Relaxed structures from a DFT study of an adlayer of atomic H on Al-terminated NiAl(100)

They can include metastable forms and reference structures, such as a clean host or a free molecule. Learned potentials proposed many of the starting structures, and made any amorphous part.

A slab (Al48H16Ni36), relaxed in rev-vdW-DF2 with the first 48 atoms held:
100
Lattice="10.3862 0 0 -3.9947 9.5872 0 0 0 22.5" pbc="T T F"
Al 1.997 0.4 6
Al 5.992 1.198 6
Al -0.399 1.997 6
Al 3.595 2.796 6
Al 7.59 3.595 6
Al 1.198 4.394 6
Al 5.193 5.193 6
Al -1.198 5.992 6
Al 2.796 6.791 6
Al 6.791 7.59 6
Al 0.399 8.389 6
Al 4.394 9.188 6
Ni 0 0 7.44
Ni 3.995 0.799 7.44
Ni 7.989 1.598 7.44
Ni 1.598 2.397 7.44
Ni 5.593 3.196 7.44
Ni -0.799 3.995 7.44
Ni 3.196 4.794 7.44
Ni 7.19 5.593 7.44
Ni 0.799 6.392 7.44
Ni 4.794 7.19 7.44
Ni -1.598 7.989 7.44
Ni 2.397 8.788 7.44
Al 1.997 0.4 8.881
Al 5.992 1.198 8.881
Al -0.399 1.997 8.881
Al 3.595 2.796 8.881
Al 7.59 3.595 8.881
Al 1.198 4.394 8.881
Al 5.193 5.193 8.881
Al -1.198 5.992 8.881
Al 2.796 6.791 8.881
Al 6.791 7.59 8.881
Al 0.399 8.389 8.881
Al 4.394 9.188 8.881
Ni 0 0 10.321
Ni 3.995 0.799 10.321
Ni 7.989 1.598 10.321
Ni 1.598 2.397 10.321
Ni 5.593 3.196 10.321
Ni -0.799 3.995 10.321
Ni 3.196 4.794 10.321
Ni 7.19 5.593 10.321
Ni 0.799 6.392 10.321
Ni 4.794 7.19 10.321
Ni -1.598 7.989 10.321
Ni 2.397 8.788 10.321
Al 1.993 0.392 11.742
Al 6.002 1.2 11.733
Al -0.398 1.99 11.744
Al 3.599 2.801 11.717
Al 7.592 3.586 11.733
Al 1.196 4.404 11.733
Al 5.189 5.188 11.717
Al -1.199 5.999 11.744
Al 2.787 6.79 11.733
Al 6.796 7.597 11.742
Al 0.393 8.387 11.744
Al 4.401 9.19 11.744
Ni 3.995 0.82 13.118
Ni 1.617 2.405 13.118
Ni 5.588 3.199 13.139
Ni -0.799 3.995 13.123
Ni 3.201 4.79 13.139
Ni 7.171 5.584 13.118
Ni 4.793 7.17 13.118
Ni 2.397 8.788 13.123
Ni 7.993 1.595 13.219
Ni 0.795 6.394 13.219
Ni -1.605 7.994 13.218
Ni -3.987 9.582 13.218
Al 2.06 0.493 14.625
Al 5.926 1.224 14.601
Al -0.359 2.095 14.619
Al 3.614 2.824 14.598
Al 7.54 3.646 14.601
Al 1.248 4.343 14.601
Al 5.175 5.165 14.597
Al -1.239 5.893 14.619
Al 2.863 6.764 14.601
Al 6.728 7.495 14.625
Al 0.475 8.464 14.619
Al 4.319 9.112 14.619
H 8.053 1.556 14.767
H 0.735 6.435 14.767
H -1.6 7.991 14.763
H -3.993 9.586 14.763
H 1.991 0.39 16.201
H 6.039 1.154 16.182
H -0.345 1.977 16.198
H 3.569 2.757 16.186
H 7.65 3.571 16.182
H 1.138 4.42 16.182
H 5.22 5.233 16.185
H -1.253 6.013 16.198
H 2.75 6.835 16.182
H 6.797 7.598 16.201
H 0.36 8.432 16.198
H 4.434 9.144 16.198

A slab (Al48H16Ni36), relaxed in rev-vdW-DF2 with the first 48 atoms held:
100
Lattice="10.3862 0 0 -3.9947 9.5872 0 0 0 22.5" pbc="T T F"
Al 1.997 0.4 6
Al 5.992 1.198 6
Al -0.399 1.997 6
Al 3.595 2.796 6
Al 7.59 3.595 6
Al 1.198 4.394 6
Al 5.193 5.193 6
Al -1.198 5.992 6
Al 2.796 6.791 6
Al 6.791 7.59 6
Al 0.399 8.389 6
Al 4.394 9.188 6
Ni 0 0 7.44
Ni 3.995 0.799 7.44
Ni 7.989 1.598 7.44
Ni 1.598 2.397 7.44
Ni 5.593 3.196 7.44
Ni -0.799 3.995 7.44
Ni 3.196 4.794 7.44
Ni 7.19 5.593 7.44
Ni 0.799 6.392 7.44
Ni 4.794 7.19 7.44
Ni -1.598 7.989 7.44
Ni 2.397 8.788 7.44
Al 1.997 0.4 8.881
Al 5.992 1.198 8.881
Al -0.399 1.997 8.881
Al 3.595 2.796 8.881
Al 7.59 3.595 8.881
Al 1.198 4.394 8.881
Al 5.193 5.193 8.881
Al -1.198 5.992 8.881
Al 2.796 6.791 8.881
Al 6.791 7.59 8.881
Al 0.399 8.389 8.881
Al 4.394 9.188 8.881
Ni 0 0 10.321
Ni 3.995 0.799 10.321
Ni 7.989 1.598 10.321
Ni 1.598 2.397 10.321
Ni 5.593 3.196 10.321
Ni -0.799 3.995 10.321
Ni 3.196 4.794 10.321
Ni 7.19 5.593 10.321
Ni 0.799 6.392 10.321
Ni 4.794 7.19 10.321
Ni -1.598 7.989 10.321
Ni 2.397 8.788 10.321
Al 1.996 0.39 11.744
Al 5.996 1.201 11.721
Al -0.397 1.993 11.73
Al 3.596 2.801 11.721
Al 7.591 3.596 11.732
Al 1.194 4.402 11.73
Al 5.193 5.194 11.732
Al 2.791 6.792 11.73
Al 0.391 8.384 11.744
Al 4.403 9.186 11.73
Al -1.2 5.994 11.754
Al 6.794 7.59 11.754
Ni 4.003 0.811 13.123
Ni 7.995 1.589 13.129
Ni 1.605 2.406 13.119
Ni 5.59 3.192 13.135
Ni -0.793 3.983 13.125
Ni 3.185 4.795 13.129
Ni 4.78 7.192 13.126
Ni 2.402 8.799 13.119
Ni 10.377 0.013 13.211
Ni 7.177 5.573 13.204
Ni 0.814 6.388 13.211
Ni -1.599 7.987 13.215
Al 2.057 0.503 14.621
Al 5.978 1.228 14.588
Al -0.422 2.068 14.606
Al 3.628 2.795 14.588
Al 7.573 3.505 14.604
Al 1.267 4.311 14.615
Al 5.117 5.143 14.604
Al -1.166 5.879 14.639
Al 2.87 6.797 14.606
Al 6.674 7.577 14.639
Al 0.472 8.483 14.621
Al 4.291 9.219 14.615
H 0.057 0.014 14.759
H 7.187 5.586 14.755
H 0.79 6.449 14.759
H -1.641 7.925 14.756
H 2.018 0.359 16.196
H 6.026 1.149 16.176
H -0.354 1.98 16.188
H 3.538 2.807 16.176
H 7.636 3.632 16.184
H 1.132 4.449 16.188
H 5.211 5.247 16.184
H -1.213 5.998 16.213
H 2.763 6.826 16.188
H 6.801 7.578 16.213
H 0.354 8.391 16.196
H 4.47 9.147 16.188

A slab (Al48H20Ni36), relaxed in rev-vdW-DF2 with the first 48 atoms held:
104
Lattice="10.3862 0 0 -3.9947 9.5872 0 0 0 22.5" pbc="T T F"
Al 1.997 0.4 6
Al 5.992 1.198 6
Al -0.399 1.997 6
Al 3.595 2.796 6
Al 7.59 3.595 6
Al 1.198 4.394 6
Al 5.193 5.193 6
Al -1.198 5.992 6
Al 2.796 6.791 6
Al 6.791 7.59 6
Al 0.399 8.389 6
Al 4.394 9.188 6
Ni 0 0 7.44
Ni 3.995 0.799 7.44
Ni 7.989 1.598 7.44
Ni 1.598 2.397 7.44
Ni 5.593 3.196 7.44
Ni -0.799 3.995 7.44
Ni 3.196 4.794 7.44
Ni 7.19 5.593 7.44
Ni 0.799 6.392 7.44
Ni 4.794 7.19 7.44
Ni -1.598 7.989 7.44
Ni 2.397 8.788 7.44
Al 1.997 0.4 8.881
Al 5.992 1.198 8.881
Al -0.399 1.997 8.881
Al 3.595 2.796 8.881
Al 7.59 3.595 8.881
Al 1.198 4.394 8.881
Al 5.193 5.193 8.881
Al -1.198 5.992 8.881
Al 2.796 6.791 8.881
Al 6.791 7.59 8.881
Al 0.399 8.389 8.881
Al 4.394 9.188 8.881
Ni 0 0 10.321
Ni 3.995 0.799 10.321
Ni 7.989 1.598 10.321
Ni 1.598 2.397 10.321
Ni 5.593 3.196 10.321
Ni -0.799 3.995 10.321
Ni 3.196 4.794 10.321
Ni 7.19 5.593 10.321
Ni 0.799 6.392 10.321
Ni 4.794 7.19 10.321
Ni -1.598 7.989 10.321
Ni 2.397 8.788 10.321
Al 2.001 0.397 11.713
Al 5.992 1.199 11.738
Al -0.403 2 11.713
Al 3.599 2.794 11.713
Al 7.59 3.595 11.739
Al 1.195 4.396 11.713
Al 5.197 5.191 11.713
Al -1.199 5.992 11.739
Al 2.793 6.793 11.713
Al 6.794 7.588 11.713
Al 0.399 8.389 11.738
Al 4.391 9.19 11.713
Ni 0 0 13.102
Ni 1.598 2.396 13.101
Ni 3.196 4.794 13.101
Ni 4.793 7.191 13.102
Ni 3.975 0.813 13.198
Ni 8.01 1.585 13.2
Ni 5.573 3.209 13.2
Ni -0.779 3.981 13.2
Ni 7.17 5.606 13.201
Ni 0.819 6.378 13.199
Ni -1.618 8.002 13.2
Ni 2.417 8.775 13.199
Al 1.911 0.457 14.582
Al 5.993 1.199 14.589
Al -0.311 1.939 14.582
Al 3.509 2.854 14.582
Al 7.59 3.595 14.59
Al 1.285 4.335 14.582
Al 5.107 5.251 14.582
Al -1.199 5.992 14.59
Al 2.884 6.733 14.581
Al 6.703 7.648 14.582
Al 0.4 8.389 14.589
Al 4.481 9.13 14.582
H 3.992 0.802 14.748
H 7.994 1.595 14.749
H 5.589 3.199 14.748
H -0.794 3.992 14.749
H 7.185 5.595 14.75
H 0.802 6.389 14.748
H -1.602 7.992 14.75
H 2.4 8.785 14.748
H 2.019 0.387 16.161
H 5.991 1.199 16.168
H -0.416 2.01 16.162
H 3.614 2.782 16.161
H 7.591 3.594 16.169
H 1.179 4.406 16.161
H 5.215 5.177 16.162
H -1.198 5.992 16.169
H 2.779 6.802 16.161
H 6.809 7.578 16.162
H 0.401 8.388 16.168
H 4.373 9.202 16.162

A slab (Al48H20Ni36), relaxed in rev-vdW-DF2 with the first 48 atoms held:
104
Lattice="10.3862 0 0 -3.9947 9.5872 0 0 0 22.5" pbc="T T F"
Al 1.997 0.4 6
Al 5.992 1.198 6
Al -0.399 1.997 6
Al 3.595 2.796 6
Al 7.59 3.595 6
Al 1.198 4.394 6
Al 5.193 5.193 6
Al -1.198 5.992 6
Al 2.796 6.791 6
Al 6.791 7.59 6
Al 0.399 8.389 6
Al 4.394 9.188 6
Ni 0 0 7.44
Ni 3.995 0.799 7.44
Ni 7.989 1.598 7.44
Ni 1.598 2.397 7.44
Ni 5.593 3.196 7.44
Ni -0.799 3.995 7.44
Ni 3.196 4.794 7.44
Ni 7.19 5.593 7.44
Ni 0.799 6.392 7.44
Ni 4.794 7.19 7.44
Ni -1.598 7.989 7.44
Ni 2.397 8.788 7.44
Al 1.997 0.4 8.881
Al 5.992 1.198 8.881
Al -0.399 1.997 8.881
Al 3.595 2.796 8.881
Al 7.59 3.595 8.881
Al 1.198 4.394 8.881
Al 5.193 5.193 8.881
Al -1.198 5.992 8.881
Al 2.796 6.791 8.881
Al 6.791 7.59 8.881
Al 0.399 8.389 8.881
Al 4.394 9.188 8.881
Ni 0 0 10.321
Ni 3.995 0.799 10.321
Ni 7.989 1.598 10.321
Ni 1.598 2.397 10.321
Ni 5.593 3.196 10.321
Ni -0.799 3.995 10.321
Ni 3.196 4.794 10.321
Ni 7.19 5.593 10.321
Ni 0.799 6.392 10.321
Ni 4.794 7.19 10.321
Ni -1.598 7.989 10.321
Ni 2.397 8.788 10.321
Al 1.996 0.399 11.723
Al 5.994 1.195 11.717
Al -0.402 1.998 11.737
Al 3.592 2.795 11.701
Al 7.6 3.588 11.728
Al 1.188 4.401 11.728
Al 5.196 5.194 11.701
Al -1.196 5.992 11.737
Al 2.795 6.794 11.717
Al 6.792 7.59 11.723
Al 0.392 8.392 11.726
Al 4.402 9.185 11.726
Ni 3.984 0.814 13.11
Ni 5.59 3.206 13.098
Ni 3.199 4.784 13.098
Ni 4.805 7.175 13.11
Ni 7.984 1.573 13.199
Ni 1.607 2.406 13.183
Ni -0.799 3.995 13.204
Ni 7.181 5.584 13.183
Ni 0.804 6.416 13.199
Ni -1.623 7.991 13.192
Ni 2.397 8.788 13.185
Ni -3.97 9.586 13.192
Al 2.109 0.437 14.607
Al 5.885 1.257 14.572
Al -0.41 2.003 14.605
Al 3.673 2.83 14.556
Al 7.462 3.567 14.591
Al 1.327 4.422 14.591
Al 5.116 5.159 14.556
Al -1.188 5.986 14.605
Al 2.903 6.732 14.572
Al 6.679 7.552 14.606
Al 0.401 8.473 14.579
Al 4.392 9.104 14.579
H 0.084 0.054 14.743
H 7.996 1.526 14.747
H 1.552 2.386 14.739
H -0.799 3.995 14.748
H 7.236 5.603 14.739
H 0.792 6.463 14.747
H -1.682 7.935 14.743
H 2.397 8.789 14.742
H 3.542 2.779 16.139
H 5.246 5.209 16.139
H 1.988 0.383 16.182
H 6.013 1.196 16.152
H -0.403 2.002 16.184
H 7.632 3.586 16.163
H 1.157 4.404 16.163
H -1.194 5.987 16.184
H 2.775 6.794 16.152
H 6.799 7.606 16.182
H 0.354 8.399 16.159
H 4.439 9.177 16.159

A slab (Al48H20Ni36), relaxed in rev-vdW-DF2 with the first 48 atoms held:
104
Lattice="10.3862 0 0 -3.9947 9.5872 0 0 0 22.5" pbc="T T F"
Al 1.997 0.4 6
Al 5.992 1.198 6
Al -0.399 1.997 6
Al 3.595 2.796 6
Al 7.59 3.595 6
Al 1.198 4.394 6
Al 5.193 5.193 6
Al -1.198 5.992 6
Al 2.796 6.791 6
Al 6.791 7.59 6
Al 0.399 8.389 6
Al 4.394 9.188 6
Ni 0 0 7.44
Ni 3.995 0.799 7.44
Ni 7.989 1.598 7.44
Ni 1.598 2.397 7.44
Ni 5.593 3.196 7.44
Ni -0.799 3.995 7.44
Ni 3.196 4.794 7.44
Ni 7.19 5.593 7.44
Ni 0.799 6.392 7.44
Ni 4.794 7.19 7.44
Ni -1.598 7.989 7.44
Ni 2.397 8.788 7.44
Al 1.997 0.4 8.881
Al 5.992 1.198 8.881
Al -0.399 1.997 8.881
Al 3.595 2.796 8.881
Al 7.59 3.595 8.881
Al 1.198 4.394 8.881
Al 5.193 5.193 8.881
Al -1.198 5.992 8.881
Al 2.796 6.791 8.881
Al 6.791 7.59 8.881
Al 0.399 8.389 8.881
Al 4.394 9.188 8.881
Ni 0 0 10.321
Ni 3.995 0.799 10.321
Ni 7.989 1.598 10.321
Ni 1.598 2.397 10.321
Ni 5.593 3.196 10.321
Ni -0.799 3.995 10.321
Ni 3.196 4.794 10.321
Ni 7.19 5.593 10.321
Ni 0.799 6.392 10.321
Ni 4.794 7.19 10.321
Ni -1.598 7.989 10.321
Ni 2.397 8.788 10.321
Al 1.993 0.397 11.728
Al 5.995 1.203 11.717
Al -0.403 1.997 11.734
Al 3.597 2.8 11.715
Al 7.6 3.592 11.735
Al 1.197 4.398 11.725
Al 5.195 5.188 11.716
Al -1.201 5.991 11.736
Al 2.792 6.785 11.704
Al 6.795 7.591 11.726
Al 0.388 8.389 11.716
Al 4.401 9.193 11.716
Ni 3.99 0.81 13.108
Ni 3.196 4.793 13.112
Ni 4.793 7.189 13.098
Ni 2.398 8.78 13.096
Ni 0.001 0 13.196
Ni 7.989 1.583 13.201
Ni 1.594 2.402 13.181
Ni 5.605 3.201 13.189
Ni -0.777 3.997 13.199
Ni 7.177 5.586 13.191
Ni 0.797 6.403 13.191
Ni -1.612 7.986 13.198
Al 2.843 6.822 14.543
Al 2.122 0.405 14.604
Al 5.93 1.116 14.57
Al -0.395 1.978 14.611
Al 3.624 2.791 14.555
Al 7.573 3.592 14.6
Al 1.348 4.434 14.613
Al 5.055 5.251 14.591
Al -1.194 6.007 14.604
Al 6.671 7.578 14.597
Al 0.481 8.457 14.566
Al 4.302 9.096 14.577
H 0.065 0.04 14.744
H 7.988 1.599 14.75
H 1.54 2.375 14.74
H 5.643 3.215 14.744
H -0.739 4.003 14.744
H 7.184 5.573 14.742
H 0.757 6.408 14.745
H -1.667 7.947 14.747
H 3.569 2.798 16.139
H 2.776 6.771 16.131
H 0.343 8.387 16.144
H 1.98 0.4 16.179
H 6.016 1.21 16.151
H -0.413 2.021 16.189
H 7.643 3.604 16.176
H 1.154 4.378 16.18
H 5.245 5.19 16.163
H -1.219 5.962 16.181
H 6.789 7.58 16.174
H 4.444 9.214 16.151

A slab (Al48H20Ni36), relaxed in rev-vdW-DF2 with the first 48 atoms held:
104
Lattice="10.3862 0 0 -3.9947 9.5872 0 0 0 22.5" pbc="T T F"
Al 1.997 0.4 6
Al 5.992 1.198 6
Al -0.399 1.997 6
Al 3.595 2.796 6
Al 7.59 3.595 6
Al 1.198 4.394 6
Al 5.193 5.193 6
Al -1.198 5.992 6
Al 2.796 6.791 6
Al 6.791 7.59 6
Al 0.399 8.389 6
Al 4.394 9.188 6
Ni 0 0 7.44
Ni 3.995 0.799 7.44
Ni 7.989 1.598 7.44
Ni 1.598 2.397 7.44
Ni 5.593 3.196 7.44
Ni -0.799 3.995 7.44
Ni 3.196 4.794 7.44
Ni 7.19 5.593 7.44
Ni 0.799 6.392 7.44
Ni 4.794 7.19 7.44
Ni -1.598 7.989 7.44
Ni 2.397 8.788 7.44
Al 1.997 0.4 8.881
Al 5.992 1.198 8.881
Al -0.399 1.997 8.881
Al 3.595 2.796 8.881
Al 7.59 3.595 8.881
Al 1.198 4.394 8.881
Al 5.193 5.193 8.881
Al -1.198 5.992 8.881
Al 2.796 6.791 8.881
Al 6.791 7.59 8.881
Al 0.399 8.389 8.881
Al 4.394 9.188 8.881
Ni 0 0 10.321
Ni 3.995 0.799 10.321
Ni 7.989 1.598 10.321
Ni 1.598 2.397 10.321
Ni 5.593 3.196 10.321
Ni -0.799 3.995 10.321
Ni 3.196 4.794 10.321
Ni 7.19 5.593 10.321
Ni 0.799 6.392 10.321
Ni 4.794 7.19 10.321
Ni -1.598 7.989 10.321
Ni 2.397 8.788 10.321
Al 1.996 0.397 11.713
Al 6 1.199 11.729
Al -0.405 1.997 11.727
Al 3.602 2.799 11.701
Al 7.596 3.587 11.738
Al 1.195 4.404 11.715
Al 5.197 5.191 11.712
Al -1.201 5.997 11.738
Al 2.793 6.79 11.714
Al 6.79 7.587 11.722
Al 0.391 8.388 11.728
Al 4.397 9.188 11.725
Ni 3.988 0.817 13.106
Ni 1.603 2.405 13.095
Ni 3.201 4.785 13.103
Ni 4.793 7.181 13.107
Ni 8.001 1.575 13.212
Ni 5.585 3.21 13.192
Ni -0.78 4 13.196
Ni 7.177 5.585 13.191
Ni 0.805 6.399 13.203
Ni -1.635 8.001 13.201
Ni 2.4 8.773 13.185
Ni -3.979 9.586 13.185
Al 2.072 0.504 14.586
Al 5.889 1.19 14.584
Al -0.29 2.011 14.589
Al 3.544 2.797 14.554
Al 7.59 3.571 14.599
Al 1.323 4.344 14.584
Al 5.082 5.228 14.587
Al -1.182 6.004 14.6
Al 2.86 6.729 14.573
Al 6.692 7.564 14.598
Al 0.369 8.471 14.573
Al 4.398 9.108 14.589
H 0.04 0.002 14.743
H 5.619 3.241 14.746
H -0.801 4.029 14.746
H 7.205 5.548 14.743
H -1.688 7.984 14.75
H 2.393 8.755 14.743
H 8.008 1.555 14.755
H 0.796 6.433 14.751
H 3.617 2.79 16.141
H 1.979 0.386 16.163
H 6.018 1.196 16.16
H -0.404 2.01 16.166
H 7.615 3.592 16.177
H 1.154 4.408 16.158
H 5.236 5.208 16.163
H -1.22 5.993 16.178
H 2.802 6.796 16.157
H 6.782 7.569 16.177
H 0.373 8.403 16.154
H 4.414 9.174 16.169

A slab (Al48H23Ni36), relaxed in rev-vdW-DF2 with the first 48 atoms held:
107
Lattice="10.3862 0 0 -3.9947 9.5872 0 0 0 22.5" pbc="T T F"
Al 1.997 0.4 6
Al 5.992 1.198 6
Al -0.399 1.997 6
Al 3.595 2.796 6
Al 7.59 3.595 6
Al 1.198 4.394 6
Al 5.193 5.193 6
Al -1.198 5.992 6
Al 2.796 6.791 6
Al 6.791 7.59 6
Al 0.399 8.389 6
Al 4.394 9.188 6
Ni 0 0 7.44
Ni 3.995 0.799 7.44
Ni 7.989 1.598 7.44
Ni 1.598 2.397 7.44
Ni 5.593 3.196 7.44
Ni -0.799 3.995 7.44
Ni 3.196 4.794 7.44
Ni 7.19 5.593 7.44
Ni 0.799 6.392 7.44
Ni 4.794 7.19 7.44
Ni -1.598 7.989 7.44
Ni 2.397 8.788 7.44
Al 1.997 0.4 8.881
Al 5.992 1.198 8.881
Al -0.399 1.997 8.881
Al 3.595 2.796 8.881
Al 7.59 3.595 8.881
Al 1.198 4.394 8.881
Al 5.193 5.193 8.881
Al -1.198 5.992 8.881
Al 2.796 6.791 8.881
Al 6.791 7.59 8.881
Al 0.399 8.389 8.881
Al 4.394 9.188 8.881
Ni 0 0 10.321
Ni 3.995 0.799 10.321
Ni 7.989 1.598 10.321
Ni 1.598 2.397 10.321
Ni 5.593 3.196 10.321
Ni -0.799 3.995 10.321
Ni 3.196 4.794 10.321
Ni 7.19 5.593 10.321
Ni 0.799 6.392 10.321
Ni 4.794 7.19 10.321
Ni -1.598 7.989 10.321
Ni 2.397 8.788 10.321
Al 1.999 0.4 11.723
Al 5.99 1.204 11.724
Al -0.399 1.999 11.723
Al 3.595 2.794 11.723
Al 7.592 3.59 11.724
Al 1.197 4.393 11.723
Al 5.194 5.191 11.711
Al -1.192 5.992 11.724
Al 2.794 6.791 11.711
Al 6.793 7.59 11.711
Al 0.393 8.389 11.724
Al 4.394 9.19 11.711
Ni 4.794 7.19 13.103
Ni 0.004 0.006 13.191
Ni 3.991 0.801 13.205
Ni 7.992 1.581 13.206
Ni 1.598 2.397 13.205
Ni 5.59 3.212 13.206
Ni -0.795 3.992 13.205
Ni 3.191 4.787 13.19
Ni 7.198 5.588 13.19
Ni 0.816 6.395 13.206
Ni -1.614 7.985 13.206
Ni 2.389 8.793 13.19
Al 1.994 0.387 14.584
Al 6.004 1.199 14.576
Al -0.409 1.989 14.584
Al 3.605 2.804 14.584
Al 7.578 3.595 14.576
Al 1.202 4.406 14.584
Al 5.176 5.284 14.564
Al -1.202 6.003 14.576
Al 2.887 6.81 14.563
Al 6.701 7.571 14.564
Al 0.404 8.378 14.576
Al 4.412 9.097 14.563
H 7.223 5.572 14.75
H 2.365 8.81 14.75
H 0.021 0.03 14.75
H 4.002 0.794 14.757
H 8.003 1.552 14.756
H 1.598 2.397 14.757
H 5.579 3.242 14.756
H -0.807 4 14.757
H 3.176 4.763 14.75
H 0.847 6.397 14.756
H -1.645 7.984 14.756
H 5.192 5.191 16.144
H 2.795 6.79 16.144
H 6.794 7.591 16.144
H 4.395 9.188 16.144
H 2.007 0.411 16.164
H 5.982 1.216 16.157
H -0.393 2.011 16.164
H 3.588 2.782 16.164
H 7.6 3.577 16.157
H 1.188 4.382 16.164
H -1.178 5.989 16.157
H 0.379 8.391 16.156

A slab (Al48H23Ni36), relaxed in rev-vdW-DF2 with the first 48 atoms held:
107
Lattice="10.3862 0 0 -3.9947 9.5872 0 0 0 22.5" pbc="T T F"
Al 1.997 0.4 6
Al 5.992 1.198 6
Al -0.399 1.997 6
Al 3.595 2.796 6
Al 7.59 3.595 6
Al 1.198 4.394 6
Al 5.193 5.193 6
Al -1.198 5.992 6
Al 2.796 6.791 6
Al 6.791 7.59 6
Al 0.399 8.389 6
Al 4.394 9.188 6
Ni 0 0 7.44
Ni 3.995 0.799 7.44
Ni 7.989 1.598 7.44
Ni 1.598 2.397 7.44
Ni 5.593 3.196 7.44
Ni -0.799 3.995 7.44
Ni 3.196 4.794 7.44
Ni 7.19 5.593 7.44
Ni 0.799 6.392 7.44
Ni 4.794 7.19 7.44
Ni -1.598 7.989 7.44
Ni 2.397 8.788 7.44
Al 1.997 0.4 8.881
Al 5.992 1.198 8.881
Al -0.399 1.997 8.881
Al 3.595 2.796 8.881
Al 7.59 3.595 8.881
Al 1.198 4.394 8.881
Al 5.193 5.193 8.881
Al -1.198 5.992 8.881
Al 2.796 6.791 8.881
Al 6.791 7.59 8.881
Al 0.399 8.389 8.881
Al 4.394 9.188 8.881
Ni 0 0 10.321
Ni 3.995 0.799 10.321
Ni 7.989 1.598 10.321
Ni 1.598 2.397 10.321
Ni 5.593 3.196 10.321
Ni -0.799 3.995 10.321
Ni 3.196 4.794 10.321
Ni 7.19 5.593 10.321
Ni 0.799 6.392 10.321
Ni 4.794 7.19 10.321
Ni -1.598 7.989 10.321
Ni 2.397 8.788 10.321
Al 2.001 0.397 11.731
Al 5.992 1.198 11.738
Al -0.403 2 11.731
Al 3.599 2.775 11.71
Al 7.599 3.589 11.734
Al 1.177 4.39 11.71
Al 5.211 5.181 11.687
Al -1.198 5.992 11.738
Al 2.779 6.803 11.687
Al 6.812 7.594 11.71
Al 0.391 8.395 11.734
Al 4.39 9.209 11.71
Ni 3.129 4.693 13.116
Ni 4.861 7.291 13.116
Ni 0.005 0.008 13.207
Ni 3.988 0.819 13.224
Ni 7.996 1.578 13.224
Ni 1.592 2.389 13.207
Ni 5.592 3.22 13.217
Ni -0.778 3.997 13.224
Ni 7.168 5.584 13.217
Ni 0.822 6.4 13.217
Ni -1.619 7.988 13.224
Ni 2.398 8.764 13.217
H 3.995 5.992 13.298
Al 1.999 0.398 14.608
Al 5.992 1.198 14.59
Al -0.401 1.999 14.608
Al 3.585 2.878 14.613
Al 7.597 3.591 14.58
Al 1.279 4.417 14.613
Al 5.165 5.212 14.602
Al -1.198 5.992 14.591
Al 2.825 6.772 14.602
Al 6.711 7.568 14.613
Al 0.393 8.393 14.58
Al 4.405 9.105 14.613
H 0.038 0.058 14.77
H 3.995 0.847 14.774
H 7.989 1.55 14.774
H 1.559 2.34 14.77
H 5.608 3.178 14.774
H -0.755 4.014 14.774
H 7.212 5.585 14.774
H 0.778 6.399 14.774
H -1.642 7.971 14.774
H 2.382 8.806 14.774
H 2.021 0.384 16.189
H 5.992 1.198 16.172
H -0.424 2.014 16.189
H 3.581 2.781 16.192
H 7.58 3.602 16.162
H 1.191 4.376 16.193
H 5.109 5.249 16.18
H -1.198 5.992 16.172
H 2.883 6.734 16.18
H 6.799 7.609 16.193
H 0.409 8.383 16.162
H 4.409 9.203 16.193

A slab (Al48H23Ni36), relaxed in rev-vdW-DF2 with the first 48 atoms held:
107
Lattice="10.3862 0 0 -3.9947 9.5872 0 0 0 22.5" pbc="T T F"
Al 1.997 0.4 6
Al 5.992 1.198 6
Al -0.399 1.997 6
Al 3.595 2.796 6
Al 7.59 3.595 6
Al 1.198 4.394 6
Al 5.193 5.193 6
Al -1.198 5.992 6
Al 2.796 6.791 6
Al 6.791 7.59 6
Al 0.399 8.389 6
Al 4.394 9.188 6
Ni 0 0 7.44
Ni 3.995 0.799 7.44
Ni 7.989 1.598 7.44
Ni 1.598 2.397 7.44
Ni 5.593 3.196 7.44
Ni -0.799 3.995 7.44
Ni 3.196 4.794 7.44
Ni 7.19 5.593 7.44
Ni 0.799 6.392 7.44
Ni 4.794 7.19 7.44
Ni -1.598 7.989 7.44
Ni 2.397 8.788 7.44
Al 1.997 0.4 8.881
Al 5.992 1.198 8.881
Al -0.399 1.997 8.881
Al 3.595 2.796 8.881
Al 7.59 3.595 8.881
Al 1.198 4.394 8.881
Al 5.193 5.193 8.881
Al -1.198 5.992 8.881
Al 2.796 6.791 8.881
Al 6.791 7.59 8.881
Al 0.399 8.389 8.881
Al 4.394 9.188 8.881
Ni 0 0 10.321
Ni 3.995 0.799 10.321
Ni 7.989 1.598 10.321
Ni 1.598 2.397 10.321
Ni 5.593 3.196 10.321
Ni -0.799 3.995 10.321
Ni 3.196 4.794 10.321
Ni 7.19 5.593 10.321
Ni 0.799 6.392 10.321
Ni 4.794 7.19 10.321
Ni -1.598 7.989 10.321
Ni 2.397 8.788 10.321
Al 2.004 0.394 11.733
Al 5.986 1.203 11.738
Al -0.399 1.996 11.718
Al 3.6 2.783 11.732
Al 7.59 3.587 11.723
Al 1.188 4.388 11.715
Al 5.215 5.175 11.689
Al -1.193 5.994 11.724
Al 2.773 6.809 11.69
Al 6.808 7.6 11.713
Al 0.391 8.392 11.735
Al 4.391 9.205 11.712
Ni -0.798 3.991 13.117
H 3.999 5.976 13.073
Ni 4.849 7.28 13.137
Ni 0.004 0.025 13.21
Ni 3.995 0.796 13.225
Ni 7.984 1.576 13.206
Ni 1.602 2.381 13.214
Ni 5.597 3.229 13.233
Ni 3.094 4.678 13.247
Ni 7.172 5.594 13.195
Ni 0.839 6.396 13.213
Ni -1.61 7.969 13.224
Ni 2.396 8.778 13.21
Al 1.981 0.382 14.604
Al 6.008 1.211 14.594
Al -0.427 2.071 14.583
Al 3.599 2.786 14.639
Al 7.679 3.609 14.573
Al 1.078 4.37 14.621
Al 5.218 5.24 14.612
Al -1.187 5.915 14.565
Al 2.843 6.817 14.62
Al 6.733 7.581 14.604
Al 0.387 8.37 14.594
Al 4.42 9.126 14.614
H 0.011 0.096 14.769
H 4.001 0.792 14.776
H 7.982 1.523 14.762
H 1.613 2.344 14.777
H 5.613 3.226 14.782
H 3.114 4.753 14.804
H 7.207 5.607 14.761
H 0.853 6.412 14.77
H -1.621 7.931 14.771
H 2.369 8.827 14.768
H -1.176 5.978 16.148
H 2.029 0.373 16.184
H 5.974 1.204 16.175
H -0.416 2.024 16.167
H 3.607 2.767 16.218
H 7.573 3.599 16.153
H 1.177 4.377 16.201
H 5.115 5.253 16.189
H 2.86 6.78 16.2
H 6.784 7.61 16.185
H 0.412 8.386 16.174
H 4.389 9.181 16.195
